Relaxed structures: Fm-3m MgO(100) on P-4m2 AlInP2(001) [zincblende (100)]

4 cells of MgO(100) on 2 of AlInP2(001), with [01-1] along [110]; the film is strained by −4.4% and −4.4% in the plane and +2.8% along its normal. The learned potential PET-MAD placed the film on the substrate, for up to three pairs of terminations. DFT then relaxed up to 6 Å on each side of the interface, with the rest of the substrate held and the rest of the film rigid, and the same atoms of each slab alone.

The interface (8 Al, 8 In, 36 Mg, 36 O and 16 P atoms), relaxed in r2SCAN+rVV10:
104
Lattice="3.9996 3.9996 0 -3.9996 3.9996 0 0 0 53.76" pbc="T T F"
In -0.004 0.006 6.704
P -0.002 2.36 7.006
P -0.002 5.654 7.006
Al 1.999 2.001 8.366
Al 1.997 5.999 8.364
P -2.015 4.001 9.684
P 2.019 3.999 9.686
In 0 0 11.229
In 0 4 11.229
P 0 2 12.779
P 0 5.999 12.779
Al -2 2 14.073
Al 2 2 14.073
P -2 4 15.368
P 2 4 15.368
In 0 0 16.917
In 0 4 16.917
P 0 2 18.467
P 0 5.999 18.467
Al -2 2 19.761
Al 2 2 19.761
P -2 4 21.056
P 2 4 21.056
In 0 0.001 22.62
In 0 4 22.587
P 0.001 2.027 24.145
P 0 5.974 24.147
Al -1.998 2 25.455
Al 2 2 25.456
P -2.344 4 26.793
P 2.346 4 26.793
In 0.002 4 27.308
O 0.003 4.002 29.573
Mg -2.047 4.002 29.744
Mg 2.054 4.002 29.743
O -1.996 2.002 29.914
O -1.996 6.002 29.914
Mg 0.004 1.976 29.957
O -3.996 4.002 29.975
Mg 0.004 6.028 29.956
Mg -1.996 2.002 32.036
Mg -1.996 6.002 32.036
O 0.004 2.021 32.059
Mg -3.996 4.002 32.052
O -1.979 4.002 32.071
O 1.986 4.002 32.071
O 0.004 5.983 32.059
Mg 0.004 4.002 32.152
O -1.996 2.002 34.23
Mg 0.004 1.998 34.234
O -3.996 4.002 34.22
Mg -2 4.002 34.224
O 0.004 4.002 34.243
Mg 2.008 4.002 34.224
O -1.996 6.002 34.23
Mg 0.004 6.006 34.234
Mg -1.996 2.002 36.388
O 0.004 2.002 36.388
Mg -3.996 4.002 36.388
O -1.996 4.002 36.388
Mg 0.004 4.002 36.388
O 2.004 4.002 36.388
Mg -1.996 6.002 36.388
O 0.004 6.002 36.388
O -1.996 2.002 38.539
Mg 0.004 2.002 38.539
O -3.996 4.002 38.539
Mg -1.996 4.002 38.539
O 0.004 4.002 38.539
Mg 2.004 4.002 38.539
O -1.996 6.002 38.539
Mg 0.004 6.002 38.539
Mg -1.996 2.002 40.691
O 0.004 2.002 40.691
Mg -3.996 4.002 40.691
O -1.996 4.002 40.691
Mg 0.004 4.002 40.691
O 2.004 4.002 40.691
Mg -1.996 6.002 40.691
O 0.004 6.002 40.691
O -1.997 2.001 42.824
Mg 0.003 2.001 42.846
O -3.997 4.001 42.824
Mg -1.997 4.001 42.846
O 0.003 4.001 42.824
Mg 2.003 4.001 42.846
O -1.997 6.001 42.824
Mg 0.003 6.001 42.846
Mg -1.997 2 44.992
O 0.002 2 44.972
Mg -3.997 4 44.992
O -1.998 4 44.972
Mg 0.003 4 44.992
O 2.002 4 44.972
Mg -1.997 5.999 44.992
O 0.002 6 44.972
O -1.997 1.999 47.145
Mg 0.002 1.999 47.138
O -3.997 3.999 47.145
Mg -1.997 3.999 47.138
O 0.003 3.999 47.145
Mg 2.002 3.999 47.138
O -1.997 5.999 47.145
Mg 0.002 5.998 47.138

The strained slab of Fm-3m MgO(100) alone (36 Mg and 36 O atoms), relaxed in r2SCAN+rVV10:
72
Lattice="3.9996 3.9996 0 -3.9996 3.9996 0 0 0 30.24" pbc="T T F"
O -1.994 2.004 6.461
Mg 0.006 2.004 6.497
O -3.994 4.004 6.461
Mg -1.994 4.004 6.497
O 0.006 4.004 6.461
Mg 2.006 4.004 6.497
O -1.994 6.004 6.461
Mg 0.006 6.004 6.497
Mg -1.994 2.004 8.642
O 0.006 2.004 8.648
Mg -3.994 4.004 8.642
O -1.994 4.004 8.648
Mg 0.006 4.004 8.642
O 2.006 4.004 8.648
Mg -1.994 6.004 8.642
O 0.006 6.004 8.648
O -1.994 2.004 10.808
Mg 0.006 2.004 10.807
O -3.994 4.004 10.808
Mg -1.994 4.004 10.807
O 0.006 4.004 10.808
Mg 2.006 4.004 10.807
O -1.994 6.004 10.808
Mg 0.006 6.004 10.807
Mg -1.994 2.004 12.969
O 0.006 2.004 12.969
Mg -3.993 4.004 12.969
O -1.994 4.004 12.969
Mg 0.006 4.004 12.969
O 2.006 4.004 12.969
Mg -1.994 6.004 12.969
O 0.006 6.004 12.969
O -1.994 2.004 15.12
Mg 0.006 2.004 15.12
O -3.993 4.004 15.12
Mg -1.994 4.004 15.12
O 0.006 4.004 15.12
Mg 2.006 4.004 15.12
O -1.994 6.004 15.12
Mg 0.006 6.004 15.12
Mg -1.994 2.004 17.271
O 0.006 2.004 17.271
Mg -3.993 4.004 17.271
O -1.994 4.004 17.271
Mg 0.006 4.004 17.271
O 2.006 4.004 17.271
Mg -1.994 6.004 17.271
O 0.006 6.004 17.271
O -1.994 2.003 19.405
Mg 0.005 2.003 19.427
O -3.994 4.003 19.405
Mg -1.994 4.003 19.427
O 0.005 4.003 19.405
Mg 2.005 4.003 19.427
O -1.995 6.003 19.405
Mg 0.005 6.003 19.427
Mg -1.995 2.002 21.573
O 0.005 2.002 21.553
Mg -3.995 4.002 21.573
O -1.995 4.002 21.553
Mg 0.005 4.002 21.573
O 2.004 4.002 21.553
Mg -1.995 6.001 21.573
O 0.005 6.002 21.553
O -1.995 2.001 23.726
Mg 0.005 2.001 23.718
O -3.995 4.001 23.726
Mg -1.995 4.001 23.718
O 0.005 4.001 23.726
Mg 2.005 4.001 23.718
O -1.995 6.001 23.726
Mg 0.005 6 23.718
